Relaxed surfaces of CaNd2Os3Si9 (Fmm2)

Miller indices refer to the conventional cell with roughly a = 17.9 Å, b = 6.0 Å, c = 9.9 Å. A slab's termination, or an adsorbate's site, needn't be the most stable one. Unless it was free, the lattice is the bulk crystal's, which may come from another functional.

A (310) slab (5 Ca, 10 Nd, 15 Os and 45 Si atoms), relaxed in r2SCAN:
75
Lattice="9.9468 0 0 0 12.6849 0 0 0 24.023" pbc="T T F"
Si 2.729 2.114 7.841
Si 7.534 2.09 7.832
Os 6.506 4.22 7.826
Si 2.677 6.357 7.805
Si 7.488 6.366 7.798
Si 4.07 8.462 7.823
Os 6.449 8.478 7.817
Si 2.619 10.572 7.806
Si 7.528 10.573 7.771
Os 6.465 12.673 7.84
Si 4.086 0.001 7.87
Ca 0.036 4.232 7.886
Si 4.133 4.236 7.855
Nd 9.943 8.465 7.96
Nd 0.009 12.675 7.988
Os 1.516 2.118 9.869
Si 9.098 2.126 9.92
Si 7.493 4.257 9.903
Os 1.481 6.341 9.883
Nd 4.928 6.344 9.936
Si 9.067 6.327 9.893
Si 7.489 8.475 9.868
Os 1.491 10.573 9.929
Nd 4.936 10.572 9.916
Si 9.086 10.575 9.938
Si 7.52 12.657 9.885
Ca 5.037 2.114 9.95
Si 2.596 4.241 9.952
Si 2.566 8.454 9.953
Si 2.606 12.679 9.959
Si 4.159 0 12.012
Os 6.497 0 12.012
Ca 9.932 0 12.012
Si 2.562 2.132 11.99
Si 7.536 2.12 12.047
Si 4.133 4.207 11.993
Os 6.469 4.231 12.029
Nd 9.866 4.234 11.989
Si 2.511 6.342 12.012
Si 7.514 6.342 12.012
Si 4.133 8.478 12.03
Os 6.469 8.454 11.994
Nd 9.866 8.451 12.034
Si 2.562 10.553 12.033
Si 7.536 10.565 11.976
Si 2.606 0.006 14.064
Si 7.52 0.028 14.138
Os 1.491 2.112 14.094
Nd 4.936 2.113 14.107
Si 9.086 2.11 14.085
Si 2.566 4.231 14.07
Os 1.481 6.344 14.14
Nd 4.928 6.341 14.087
Si 9.067 6.358 14.13
Si 2.596 8.444 14.071
Si 7.493 8.427 14.12
Ca 5.037 10.571 14.073
Si 9.098 10.559 14.103
Si 7.489 4.21 14.155
Os 1.516 10.567 14.154
Nd 0.009 0.01 16.035
Nd 9.943 4.22 16.063
Ca 0.036 8.453 16.137
Si 4.086 -0.001 16.153
Os 6.465 0.012 16.184
Si 2.619 2.113 16.217
Si 4.07 4.223 16.2
Os 6.449 4.206 16.207
Si 2.677 6.328 16.218
Si 7.488 6.318 16.225
Si 4.133 8.449 16.168
Os 6.506 8.465 16.197
Si 2.729 10.571 16.182
Si 7.534 10.595 16.191
Si 7.528 2.112 16.252

A (311) slab (3 Ca, 6 Nd, 9 Os and 27 Si atoms), relaxed in r2SCAN with the first 15 atoms held:
45
Lattice="5.8028 0 0 1.1821 11.8134 0 0 0 26.2016" pbc="T T F"
Nd 1.491 0.582 11.679
Nd 5.753 4.524 11.682
Ca 4.276 8.484 11.651
Si 4.498 1.761 12.605
Si 2.975 5.7 12.582
Si 1.441 9.651 12.609
Os 2.825 3.377 13.017
Os 1.307 7.323 13.007
Os 5.547 11.251 13.017
Si 5.108 6.54 13.92
Si 3.545 10.444 13.91
Si 0.822 2.618 13.952
Si 4.522 4.025 14.537
Si 2.975 7.991 14.545
Si 0.235 0.093 14.55
Ca 0.044 0.003 8.009
Nd 4.253 3.965 8.073
Nd 2.747 7.865 8.068
Si 1.357 5.075 8.548
Si 5.626 8.991 8.598
Si 2.891 1.149 8.707
Os 1.259 2.792 9.097
Os 5.547 6.697 9.09
Os 4.034 10.643 9.095
Si 5.115 1.973 10.081
Si 3.593 5.971 10.13
Si 2.07 9.898 10.093
Si 2.906 3.416 10.665
Si 1.407 7.336 10.653
Si 5.661 11.317 10.663
Ca 1.553 5.158 15.45
Nd 3.031 1.185 15.479
Nd 5.762 9.062 15.471
Si 6.026 2.352 16.445
Si 4.494 6.305 16.448
Si 2.928 10.228 16.465
Os 0.051 0.021 16.908
Os 4.331 3.969 16.888
Os 2.777 7.896 16.902
Si 2.294 3.165 17.824
Si 0.742 7.105 17.833
Si 5.001 11.037 17.845
Si 1.8 0.708 18.324
Si 6.084 4.66 18.269
Si 4.527 8.568 18.319

A (100) slab (2 Ca, 4 Nd, 6 Os and 18 Si atoms), relaxed in r2SCAN with the first 15 atoms held:
30
Lattice="5.8028 0 0 -2.7223 5.1245 0 0 0 31.9523" pbc="T T F"
Si 2.845 0.034 12.245
Si 4.385 2.596 12.245
Os 0.256 3.334 13.741
Nd -2.673 5.095 13.743
Si 2.258 2.131 13.773
Si 2.828 0.052 15.222
Si 4.361 2.603 15.222
Os 4.496 0.786 16.73
Ca 1.526 2.571 16.73
Si -2.027 4.707 16.73
Si 2.828 0.052 18.239
Si 4.361 2.603 18.239
Si 2.258 2.131 19.688
Os 0.256 3.334 19.72
Nd -2.673 5.095 19.718
Os 0.3 3.307 7.823
Si 2.25 2.136 7.853
Ca -2.674 5.096 7.873
Si 2.92 0.052 9.16
Si 4.405 2.521 9.16
Si -1.988 4.683 10.749
Os 4.536 0.761 10.752
Nd 1.574 2.542 10.788
Si 2.849 0.054 21.172
Si 4.369 2.583 21.172
Nd 1.607 2.522 22.662
Os 4.454 0.811 22.768
Si -2.107 4.755 22.764
Si -1.222 2.849 23.877
Si -0.009 4.867 23.877

A (111) slab (3 Ca, 6 Nd, 9 Os and 27 Si atoms), relaxed in r2SCAN with the first 19 atoms held:
45
Lattice="5.8028 0 0 -1.5402 9.3292 0 0 0 29.9131" pbc="T T F"
Si 4.522 6.482 12.242
Si 0.822 4.96 12.298
Ca 1.554 7.924 12.687
Os 4.365 1.679 12.774
Si 0.259 0.054 13.071
Si 2.363 1.318 13.923
Si 0.235 2.915 13.895
Nd 3.031 4.337 14.367
Os 4.388 7.434 14.404
Si 0.252 5.782 14.695
Si 0.252 8.683 15.524
Si 2.385 7.103 15.561
Nd 4.571 0.753 16.008
Os 0.102 3.852 16.059
Si 1.776 2.211 16.358
Si 3.903 3.552 17.226
Si 1.8 5.075 17.17
Ca 4.634 6.517 17.615
Os 1.642 0.272 17.702
Os 1.268 3.078 7.905
Ca 0.033 0.099 7.976
Si 2.869 1.457 8.251
Si 5.015 2.781 8.865
Si 2.94 4.14 9.044
Nd 0.092 5.7 9.532
Os 1.275 8.825 9.468
Si 2.962 7.28 9.877
Si 4.466 0.734 10.613
Si -0.692 8.493 10.65
Nd 1.447 2.139 11.056
Os 2.821 5.266 11.095
Si 4.493 3.612 11.42
Si 1.786 7.944 17.978
Si 3.301 1.549 18.784
Si 3.904 9.225 18.841
Nd 0.316 2.937 19.12
Os 1.682 6.038 19.387
Si 3.313 4.331 19.659
Si 3.37 7.348 20.438
Si -0.325 5.607 20.549
Nd 0.337 8.687 20.812
Os 3.161 2.351 20.977
Si 4.866 0.692 21.154
Si 1.041 2.164 21.945
Si 4.914 3.619 21.932

A (301) slab (4 Ca, 8 Nd, 12 Os and 36 Si atoms), relaxed in r2SCAN with the first 30 atoms held:
60
Lattice="5.9791 0 0 0 17.4092 0 0 0 24.4536" pbc="T T F"
Os 2.99 1.307 10.323
Os 2.99 7.087 10.336
Os 2.99 12.891 10.337
Ca 0 0.014 11.1
Si 1.501 2.985 11.074
Si 4.478 2.985 11.074
Nd 0 5.752 11.136
Si 1.495 8.761 11.075
Si 4.484 8.761 11.075
Nd 0 11.558 11.14
Si 1.488 14.577 11.051
Si 4.491 14.577 11.051
Si 2.99 5.068 11.512
Si 2.99 16.714 11.526
Si 2.99 10.905 11.568
Os 0 2.825 12.899
Os 0 8.628 12.899
Os 0 14.454 12.885
Si 1.495 4.499 13.637
Si 4.484 4.499 13.637
Si 1.501 10.315 13.613
Si 4.478 10.315 13.613
Si 1.488 16.132 13.637
Si 4.491 16.132 13.637
Nd 2.99 1.49 13.699
Nd 2.99 7.296 13.703
Ca 2.99 13.161 13.663
Si 0 0.806 14.075
Si 0 6.643 14.131
Si 0 12.452 14.089
Os 0 5.6 7.833
Os 0 11.409 7.848
Os 0 17.213 7.828
Ca 2.99 4.382 8.611
Si 1.344 1.436 8.679
Si 4.635 1.436 8.679
Si 1.36 7.23 8.673
Si 4.619 7.23 8.673
Nd 2.99 10.15 8.702
Si 1.358 13.058 8.67
Si 4.621 13.058 8.67
Nd 2.99 15.965 8.698
Si 0 3.562 8.85
Si 0 9.326 8.779
Si 0 15.174 8.85
Os 2.99 4.35 15.52
Os 2.99 10.193 15.5
Os 2.99 15.978 15.522
Nd 0 3.054 16.139
Si 1.444 6.08 16.123
Si 4.535 6.08 16.123
Si 1.455 11.912 16.129
Si 4.524 11.912 16.129
Nd 0 14.672 16.117
Si 1.425 0.277 16.151
Si 4.554 0.277 16.151
Ca 0 8.935 16.157
Si 2.99 13.886 16.541
Si 2.99 2.273 16.613
Si 2.99 8.117 16.577

A (011) slab (4 Ca, 8 Nd, 12 Os and 36 Si atoms), relaxed in r2SCAN with the first 30 atoms held:
60
Lattice="5.8028 0 0 0 17.9409 0 0 0 24.4242" pbc="T T F"
Os 1.284 2.99 10.336
Os 1.307 8.97 10.322
Os 1.284 14.951 10.336
Ca 0.014 0 11.1
Si 2.982 1.509 11.068
Si 2.958 4.485 11.074
Nd 5.753 5.983 11.138
Si 2.975 7.462 11.056
Si 2.975 10.479 11.056
Nd 5.753 11.958 11.138
Si 2.958 13.456 11.074
Si 2.982 16.432 11.068
Si 5.085 2.957 11.54
Si 5.108 8.97 11.526
Si 5.085 14.984 11.54
Os 2.847 0 12.885
Os 2.825 5.981 12.898
Os 2.825 11.96 12.898
Si 4.515 1.509 13.618
Si 4.498 4.485 13.636
Si 4.522 7.462 13.63
Si 4.522 10.479 13.63
Si 4.498 13.456 13.636
Si 4.515 16.432 13.618
Nd 1.491 2.988 13.7
Ca 1.554 8.97 13.662
Nd 1.491 14.953 13.7
Si 0.845 0 14.088
Si 0.822 6.013 14.102
Si 0.822 11.928 14.102
Os 5.591 0 7.824
Os 5.609 5.962 7.845
Os 5.609 11.979 7.845
Ca 4.37 8.97 8.623
Si 1.424 1.344 8.686
Nd 4.362 2.994 8.699
Si 1.459 4.619 8.669
Si 1.441 7.327 8.676
Si 1.441 10.613 8.676
Si 1.459 13.322 8.669
Nd 4.362 14.947 8.699
Si 1.424 16.597 8.686
Si 3.545 0 8.825
Si 3.552 6 8.83
Si 3.552 11.941 8.83
Os 4.363 3.004 15.517
Os 4.375 8.97 15.507
Os 4.363 14.936 15.517
Ca 3.13 0 16.146
Si 0.295 1.476 16.133
Si 0.261 4.574 16.142
Nd 3.061 5.98 16.133
Si 0.266 7.387 16.116
Si 0.266 10.554 16.116
Nd 3.061 11.961 16.133
Si 0.261 13.367 16.142
Si 0.295 16.465 16.133
Si 2.29 8.97 16.549
Si 2.288 2.97 16.598
Si 2.288 14.971 16.598

A (313) slab (4 Ca, 8 Nd, 12 Os and 36 Si atoms), relaxed in r2SCAN with the first 24 atoms held:
60
Lattice="10.2569 0 0 -2.4115 9.9678 0 0 0 26.0569" pbc="T T F"
Nd 2.585 3.344 11.145
Nd 5.204 6.668 11.147
Ca -2.404 9.962 11.088
Os 3.341 0.061 11.226
Os 5.957 3.383 11.226
Os 8.585 6.696 11.205
Si 7.775 1.935 11.68
Si 0.157 5.275 11.685
Si 2.749 8.598 11.701
Si 0.157 2.573 12.996
Si 2.749 5.908 13.006
Si 7.452 7.587 13.043
Si 5.364 9.224 12.978
Si 2.18 0.945 13.05
Si 4.853 4.282 13.079
Ca 7.853 4.582 13.697
Nd 5.204 1.288 13.756
Os 8.585 1.316 13.814
Os 0.93 4.649 13.835
Nd 0.174 7.932 13.754
Os 3.546 7.971 13.835
Si 2.749 3.218 14.31
Si 5.364 6.522 14.289
Si -2.254 9.863 14.295
Si 9.905 0.331 7.789
Si 4.612 1.747 7.776
Si 4.83 6.917 7.783
Si 2.706 3.254 7.89
Os 0.746 2.111 8.629
Ca 0.215 5.197 8.561
Os 3.367 5.424 8.629
Os 5.998 8.739 8.558
Nd 7.54 2.02 8.654
Nd 2.633 8.815 8.662
Si 2.696 0.96 9.137
Si 4.937 3.801 9.139
Si 7.633 7.455 9.315
Si 5.07 1.389 10.323
Si -0.399 2.984 10.439
Si 2.213 6.324 10.421
Si 4.886 9.633 10.417
Si 7.907 4.519 10.625
Si 0.302 7.857 10.617
Si 5.397 3.81 15.441
Si 2.739 0.538 15.609
Si -0.294 5.608 15.62
Si 7.981 7.184 15.602
Si 2.369 8.967 15.647
Si 7.416 2.22 15.656
Nd 2.615 6.037 16.2
Nd 0.22 2.64 16.261
Ca 5.425 9.121 16.257
Os 6.158 5.788 16.425
Os -1.488 9.251 16.388
Os 3.622 2.611 16.462
Si 5.436 1.087 16.801
Si 8.046 4.471 16.82
Si 0.316 7.835 16.908
Si 4.664 4.539 17.725
Si 2.543 3.72 18.234
